Relaxed point defects in RhGaCl6 (P4332)

Each is one defect in a periodic cell, named by the atoms that it adds and removes. Nearby atoms may have rearranged, and its site needn't be the most stable one. Unless it was free, the lattice is the bulk crystal's, which may come from another functional.

One Cl vacancy (Cl47Ga8Rh8, charge -1), relaxed in r2SCAN:
63
Lattice="9.8743 9.8743 0 9.8743 0 -9.8743 0 9.8743 -9.8743" pbc="T T T"
Rh 10.716 11.274 -18.593
Cl 10.795 11.001 -16.255
Ga 11.101 8.656 -16.195
Cl 8.718 8.467 -16.001
Rh 18.486 16.028 -15.99
Cl 16.132 16.062 -15.851
Cl 11.29 8.716 -13.756
Cl 8.532 6.233 -13.65
Rh 13.625 8.69 -13.665
Cl 13.566 11.036 -13.504
Ga 16.039 16.096 -13.46
Rh 13.529 18.601 -13.466
Cl 6.004 8.61 -13.373
Cl 15.971 13.73 -13.403
Cl 13.66 16.255 -13.423
Cl 13.665 8.749 -11.305
Cl 8.575 3.625 -11.097
Cl 6.31 6.035 -11.095
Cl 3.563 8.91 -11.131
Ga 13.615 11.128 -11.118
Cl 15.967 11.223 -11.1
Rh 6.115 13.65 -11.12
Rh 16.129 13.559 -11.051
Cl 11.233 11.141 -10.984
Ga 3.462 11.32 -11.037
Cl 5.873 11.328 -10.985
Cl 13.762 13.497 -11.024
Cl 8.458 13.576 -10.985
Cl 6.203 13.631 -8.768
Cl 8.46 0.877 -8.736
Ga 9.015 3.254 -8.671
Cl 6.503 3.59 -8.737
Cl 13.457 11.064 -8.726
Cl 3.192 11.591 -8.724
Cl 1.403 8.601 -8.563
Cl 11.224 8.736 -8.554
Rh 11.115 11.084 -8.641
Cl 8.756 11.176 -8.608
Cl 10.974 13.425 -8.647
Ga 8.588 13.566 -8.603
Cl 9.071 5.745 -8.541
Cl 8.651 15.928 -8.463
Cl 8.814 8.365 -6.268
Cl 11.065 10.971 -6.304
Cl 8.835 3.682 -6.205
Cl 6.456 5.984 -6.185
Rh 8.814 6.003 -6.229
Ga 11.159 8.59 -6.171
Cl 8.535 13.665 -6.232
Cl 1.077 6.225 -6.129
Cl 11.15 6.204 -6.149
Cl 3.627 8.72 -6.114
Cl 13.522 8.63 -5.946
Cl 8.611 6.161 -3.883
Cl 3.87 6.348 -3.888
Ga 6.244 6.177 -3.818
Cl 6.108 8.56 -3.812
Cl 11.191 8.701 -3.788
Cl 3.57 1.195 -3.566
Cl 6.144 3.803 -3.589
Cl 3.77 3.819 -1.367
Cl 6.262 6.112 -1.424
Cl 1.111 1.502 -1.178

One Ga vacancy (Cl48Ga7Rh8, charge -3), loosely relaxed in r2SCAN:
63
Lattice="9.8743 9.8743 0 9.8743 0 -9.8743 0 9.8743 -9.8743" pbc="T T T"
Rh 11.139 11.139 -18.483
Cl 16.329 16.092 -16.199
Cl 8.83 8.502 -16.051
Ga 11.146 8.576 -16.073
Cl 11.157 10.996 -16.146
Rh 18.609 16.041 -16.136
Cl 8.799 6.105 -13.858
Cl 11.266 8.624 -13.696
Rh 13.592 8.625 -13.579
Cl 5.887 8.799 -13.637
Rh 13.482 18.608 -13.578
Cl 13.592 10.951 -13.462
Cl 13.418 16.329 -13.522
Cl 16.098 13.425 -13.294
Cl 13.566 8.662 -11.237
Cl 3.695 8.833 -11.242
Ga 3.673 11.148 -11.171
Ga 13.638 11.068 -11.085
Cl 6.051 11.268 -11.123
Cl 13.708 13.385 -11.1
Rh 6.17 13.593 -11.125
Cl 8.513 13.564 -11.089
Cl 11.219 11.053 -11.012
Cl 15.948 11.057 -10.952
Rh 16.043 13.486 -11.015
Cl 8.505 3.697 -10.916
Cl 6.112 5.891 -10.948
Cl 3.601 11.161 -8.751
Cl 11.048 13.411 -8.767
Cl 6.29 13.592 -8.8
Cl 13.414 10.983 -8.704
Rh 11.076 11.072 -8.676
Cl 8.739 11.217 -8.697
Ga 8.667 13.636 -8.682
Cl 8.802 15.946 -8.691
Cl 6.267 3.54 -8.586
Cl 10.996 3.602 -8.587
Ga 8.577 3.674 -8.6
Cl 1.354 8.801 -8.58
Cl 8.801 1.294 -8.517
Cl 8.625 6.052 -8.482
Cl 11.055 8.736 -8.531
Cl 8.65 13.706 -6.366
Cl 1.289 6.266 -6.332
Cl 10.984 11.047 -6.338
Cl 8.651 3.828 -6.194
Rh 8.625 6.171 -6.157
Cl 10.949 6.289 -6.159
Cl 8.661 8.513 -6.187
Cl 6.273 6.119 -6.069
Ga 11.068 8.667 -6.111
Cl 13.384 8.647 -6.04
Cl 3.678 8.652 -6.047
Cl 8.536 6.222 -3.806
Cl 3.806 6.272 -3.756
Cl 11.053 8.802 -3.802
Ga 6.17 6.171 -3.704
Cl 6.07 8.536 -3.655
Cl 3.54 1.289 -3.607
Cl 6.12 3.806 -3.603
Cl 6.223 6.071 -1.339
Cl 3.828 3.681 -1.221
Cl 1.293 1.358 -1.072

One Rh vacancy (Cl48Ga8Rh7, charge -3), loosely relaxed in r2SCAN:
63
Lattice="9.8743 9.8743 0 9.8743 0 -9.8743 0 9.8743 -9.8743" pbc="T T T"
Ga 11.105 8.793 -16.193
Cl 8.726 8.416 -15.983
Cl 16.143 15.948 -15.99
Rh 18.519 15.976 -16.012
Cl 10.933 10.942 -15.852
Cl 8.494 6.123 -13.682
Cl 13.634 16.141 -13.671
Cl 6.068 8.492 -13.624
Cl 11.266 8.496 -13.559
Ga 15.998 15.997 -13.626
Rh 13.612 18.519 -13.648
Rh 13.572 8.606 -13.511
Cl 15.951 13.632 -13.481
Cl 13.495 10.949 -13.444
Cl 6.131 6.066 -11.256
Cl 3.766 8.728 -11.334
Cl 6.185 11.267 -11.252
Cl 13.618 13.484 -11.155
Cl 13.627 8.734 -11.149
Ga 13.574 11.109 -11.104
Rh 6.237 13.573 -11.146
Rh 15.98 13.61 -11.106
Cl 8.42 3.762 -11.027
Ga 3.555 11.109 -10.96
Cl 11.191 11.117 -10.98
Cl 15.914 11.268 -11.028
Cl 8.599 13.626 -11.018
Cl 6.16 3.842 -8.799
Cl 10.936 3.887 -8.81
Cl 3.891 10.937 -8.81
Cl 6.306 13.497 -8.804
Cl 13.447 11.1 -8.722
Cl 11.029 13.445 -8.65
Ga 8.787 3.549 -8.642
Cl 11.115 8.77 -8.563
Rh 11.109 11.107 -8.643
Cl 8.771 11.188 -8.636
Ga 8.647 13.57 -8.642
Cl 8.455 1.399 -8.473
Cl 8.5 6.19 -8.485
Cl 1.402 8.455 -8.468
Cl 8.722 15.91 -8.48
Cl 8.575 3.923 -6.259
Cl 10.946 6.304 -6.256
Cl 11.1 11.026 -6.306
Cl 8.591 13.614 -6.267
Rh 8.604 6.238 -6.18
Ga 11.109 8.644 -6.18
Cl 8.734 8.6 -6.127
Cl 13.482 8.586 -6.136
Cl 1.076 6.152 -6.031
Cl 6.274 6.216 -6.028
Cl 3.616 8.582 -5.95
Cl 8.582 6.265 -3.803
Cl 11.269 8.721 -3.84
Cl 3.845 1.075 -3.729
Ga 6.219 6.22 -3.659
Cl 3.849 6.276 -3.661
Cl 6.214 3.849 -3.602
Cl 6.074 8.584 -3.611
Cl 1.406 1.406 -1.427
Cl 3.923 3.619 -1.296
Cl 6.266 6.074 -1.294

One interstitial Cl atom (Cl49Ga8Rh8, charge +1), loosely relaxed in r2SCAN:
65
Lattice="9.8743 9.8743 0 9.8743 0 -9.8743 0 9.8743 -9.8743" pbc="T T T"
Rh 11.278 11.155 -18.428
Cl 13.232 14.193 -17.739
Cl 11.169 10.984 -16.105
Rh 18.468 16.034 -16.082
Cl 8.706 8.515 -16.032
Ga 11.068 8.589 -16.01
Cl 16.12 15.986 -15.992
Cl 8.478 6.181 -13.732
Cl 11.192 8.584 -13.657
Cl 13.61 16.151 -13.669
Cl 5.994 8.522 -13.582
Rh 13.536 8.563 -13.588
Ga 15.983 16.037 -13.617
Rh 13.527 18.496 -13.622
Cl 13.505 10.903 -13.512
Cl 15.97 13.645 -13.458
Cl 3.684 8.713 -11.276
Cl 13.585 13.433 -11.252
Cl 6.067 6.031 -11.236
Cl 13.572 8.67 -11.249
Ga 13.498 11.038 -11.152
Ga 3.766 11.058 -11.176
Cl 6.113 11.19 -11.125
Cl 15.877 11.228 -11.097
Rh 6.198 13.542 -11.147
Cl 8.537 13.611 -11.055
Rh 15.897 13.567 -11.141
Cl 11.143 11.083 -11.015
Cl 8.392 3.759 -10.918
Cl 5.928 3.683 -8.75
Cl 13.411 11.032 -8.785
Cl 6.303 13.506 -8.811
Cl 3.689 10.905 -8.725
Rh 11.075 11.086 -8.672
Cl 11.024 13.431 -8.711
Ga 8.674 13.575 -8.68
Cl 8.874 1.534 -8.554
Ga 8.143 3.77 -8.596
Cl 11.081 8.745 -8.558
Cl 1.183 8.857 -8.57
Cl 8.743 11.202 -8.632
Cl 8.619 6.032 -8.541
Cl 8.651 15.951 -8.549
Cl 11.429 3.632 -8.408
Cl 8.558 3.846 -6.307
Cl 1.058 6.247 -6.258
Cl 11.046 11.027 -6.328
Cl 8.585 13.701 -6.305
Rh 8.584 6.19 -6.184
Cl 10.914 6.288 -6.197
Cl 8.674 8.523 -6.159
Ga 11.058 8.678 -6.184
Cl 6.246 6.133 -6.098
Cl 3.557 8.504 -6.063
Cl 13.43 8.6 -6.084
Cl 8.51 6.224 -3.858
Cl 11.184 8.691 -3.819
Cl 3.647 1.088 -3.651
Ga 6.132 6.142 -3.713
Cl 3.767 6.222 -3.736
Cl 5.999 8.504 -3.684
Cl 6.158 3.771 -3.612
Cl 3.861 3.549 -1.312
Cl 6.201 6.008 -1.346
Cl 1.397 1.371 -1.021

One interstitial Cl atom (Cl49Ga8Rh8, charge -1), relaxed in r2SCAN:
65
Lattice="9.8743 9.8743 0 9.8743 0 -9.8743 0 9.8743 -9.8743" pbc="T T T"
Rh 11.108 11.116 -18.517
Cl 11.069 11.019 -16.173
Ga 11.1 8.642 -16.061
Rh 18.518 16.038 -16.052
Cl 8.733 8.508 -16.034
Cl 16.178 16.005 -15.946
Cl 8.559 6.208 -13.707
Cl 11.224 8.675 -13.688
Cl 6.035 8.56 -13.585
Rh 13.571 8.64 -13.591
Ga 16.054 16.051 -13.563
Cl 13.668 16.171 -13.627
Rh 13.568 18.514 -13.592
Cl 13.571 10.98 -13.476
Cl 16.014 13.681 -13.447
Cl 3.703 8.717 -11.251
Cl 13.589 8.719 -11.255
Cl 6.209 6.132 -11.227
Ga 3.725 11.102 -11.109
Cl 6.061 11.146 -11.082
Ga 13.662 11.071 -11.084
Cl 13.707 13.45 -11.134
Rh 6.186 13.557 -11.123
Rh 16.038 13.595 -11.101
Cl 8.519 3.775 -11.005
Cl 11.244 11.135 -10.974
Cl 16.02 11.262 -11.012
Cl 8.536 13.58 -11.022
Cl 16.947 8.639 -10.259
Cl 6.263 3.699 -8.752
Cl 6.282 13.505 -8.766
Cl 11.02 3.584 -8.667
Cl 3.578 11.072 -8.73
Cl 13.473 11.053 -8.711
Cl 11.032 13.443 -8.666
Ga 8.644 13.578 -8.656
Cl 8.769 1.349 -8.618
Ga 8.631 3.702 -8.643
Cl 1.251 8.772 -8.555
Rh 11.13 11.102 -8.641
Cl 8.788 11.193 -8.619
Cl 8.666 6.084 -8.498
Cl 11.144 8.759 -8.548
Cl 8.668 15.932 -8.516
Cl 8.617 3.836 -6.254
Cl 11.076 11.012 -6.294
Cl 8.622 13.696 -6.266
Rh 8.645 6.176 -6.155
Cl 1.113 6.263 -6.22
Cl 10.992 6.267 -6.21
Ga 11.11 8.64 -6.175
Cl 8.737 8.519 -6.142
Cl 3.6 8.604 -6.064
Cl 13.48 8.609 -6.06
Cl 6.312 6.142 -6.042
Cl 8.576 6.228 -3.813
Cl 11.226 8.667 -3.804
Cl 3.812 6.299 -3.717
Cl 6.031 8.561 -3.702
Cl 3.661 1.107 -3.621
Cl 6.154 3.829 -3.579
Ga 6.204 6.21 -3.623
Cl 3.84 3.597 -1.273
Cl 6.277 6.017 -1.266
Cl 1.341 1.272 -1.108

One interstitial Ga atom (Cl48Ga9Rh8, charge +3), loosely relaxed in r2SCAN:
65
Lattice="9.8743 9.8743 0 9.8743 0 -9.8743 0 9.8743 -9.8743" pbc="T T T"
Rh 11.024 10.967 -18.788
Ga 18.841 18.489 -18.219
Cl 10.864 10.719 -16.386
Cl 8.307 8.657 -16.077
Rh 18.258 16.154 -16.134
Cl 15.983 15.939 -15.934
Ga 11.431 8.629 -15.711
Cl 8.492 6.151 -13.841
Rh 13.6 18.516 -13.565
Cl 6.07 8.48 -13.519
Cl 11.241 8.647 -13.516
Rh 13.658 8.641 -13.489
Cl 13.563 10.978 -13.452
Ga 15.934 15.997 -13.512
Cl 13.608 16.17 -13.535
Cl 15.982 13.646 -13.427
Cl 6.228 6.022 -11.173
Cl 13.655 8.726 -11.187
Cl 3.787 8.793 -11.221
Ga 3.781 11.153 -11.225
Ga 13.546 11.127 -11.08
Cl 15.915 11.222 -11.075
Cl 6.117 11.263 -11.059
Cl 13.689 13.493 -11.113
Rh 6.195 13.605 -11.141
Rh 16.024 13.554 -11.093
Cl 8.496 3.676 -10.968
Cl 11.193 11.083 -10.975
Cl 8.537 13.639 -10.994
Cl 8.63 0.748 -9.159
Cl 1.231 8.587 -8.996
Cl 3.442 11.114 -8.795
Cl 6.318 13.61 -8.796
Cl 10.849 3.403 -8.71
Cl 6.301 3.646 -8.748
Ga 8.565 4.092 -8.68
Cl 13.441 11.108 -8.712
Ga 8.607 13.2 -8.726
Cl 10.92 13.423 -8.695
Cl 8.157 16.474 -8.657
Cl 8.746 10.973 -8.602
Rh 11.122 11.05 -8.63
Cl 8.688 6.319 -8.547
Cl 11.219 8.739 -8.515
Cl 8.594 3.884 -6.363
Cl 0.909 6.532 -6.409
Cl 8.571 13.843 -6.427
Cl 11.101 11.018 -6.295
Rh 8.653 6.253 -6.17
Cl 10.986 6.287 -6.192
Cl 6.307 6.219 -6.096
Cl 8.771 8.567 -6.068
Ga 11.154 8.652 -6.132
Cl 3.753 8.625 -6.031
Cl 13.516 8.584 -6.021
Cl 8.568 6.197 -3.85
Cl 11.27 8.706 -3.77
Cl 3.763 1.111 -3.679
Ga 6.201 6.162 -3.742
Cl 3.829 6.304 -3.711
Cl 6.172 3.797 -3.603
Cl 6.086 8.563 -3.627
Cl 6.211 6.063 -1.37
Cl 1.357 1.316 -1.311
Cl 3.859 3.63 -1.302

One interstitial Ga atom (Cl48Ga9Rh8, charge +1), relaxed in r2SCAN:
65
Lattice="9.8743 9.8743 0 9.8743 0 -9.8743 0 9.8743 -9.8743" pbc="T T T"
Rh 11.111 11.122 -18.507
Cl 11.077 11.028 -16.169
Rh 18.504 16.064 -16.057
Cl 8.723 8.528 -16.026
Ga 11.099 8.654 -16.044
Cl 16.158 16.027 -15.973
Cl 8.533 6.219 -13.721
Cl 11.224 8.676 -13.671
Cl 6.031 8.545 -13.557
Rh 13.562 8.644 -13.575
Ga 16.038 16.049 -13.566
Cl 13.664 16.17 -13.634
Rh 13.565 18.505 -13.581
Cl 13.541 10.98 -13.479
Cl 16.016 13.682 -13.457
Cl 6.201 6.053 -11.204
Cl 3.729 8.678 -11.231
Cl 13.598 8.729 -11.23
Ga 3.679 11.007 -11.099
Ga 13.581 11.129 -11.11
Cl 15.95 11.242 -11.081
Cl 6.044 11.251 -11.086
Cl 13.705 13.494 -11.146
Rh 6.153 13.587 -11.105
Rh 16.045 13.585 -11.113
Cl 8.516 3.75 -11.011
Cl 11.208 11.143 -10.979
Cl 8.488 13.613 -10.987
Ga 14.084 5.581 -9.112
Cl 6.255 3.682 -8.771
Cl 6.197 13.536 -8.752
Cl 11.028 3.595 -8.664
Cl 3.581 11.089 -8.742
Cl 13.458 11.066 -8.735
Cl 11.076 13.469 -8.679
Cl 8.774 1.351 -8.604
Ga 8.617 3.718 -8.643
Rh 11.123 11.118 -8.64
Cl 8.77 11.242 -8.604
Ga 8.75 13.598 -8.625
Cl 8.68 6.091 -8.516
Cl 1.259 8.784 -8.546
Cl 11.124 8.78 -8.541
Cl 8.656 15.951 -8.528
Cl 8.61 3.846 -6.272
Cl 11.078 11.035 -6.296
Cl 8.602 13.719 -6.284
Rh 8.631 6.187 -6.182
Cl 1.093 6.278 -6.212
Cl 10.971 6.286 -6.194
Ga 11.082 8.669 -6.157
Cl 6.283 6.142 -6.129
Cl 8.715 8.531 -6.142
Cl 3.6 8.612 -6.041
Cl 13.466 8.626 -6.045
Ga 6.15 6.195 -3.796
Cl 8.51 6.217 -3.829
Cl 11.221 8.674 -3.791
Cl 3.794 6.298 -3.728
Cl 6.032 8.538 -3.664
Cl 3.656 1.108 -3.581
Cl 6.136 3.829 -3.561
Cl 3.804 3.667 -1.27
Cl 6.187 6.062 -1.263
Cl 1.336 1.276 -1.102
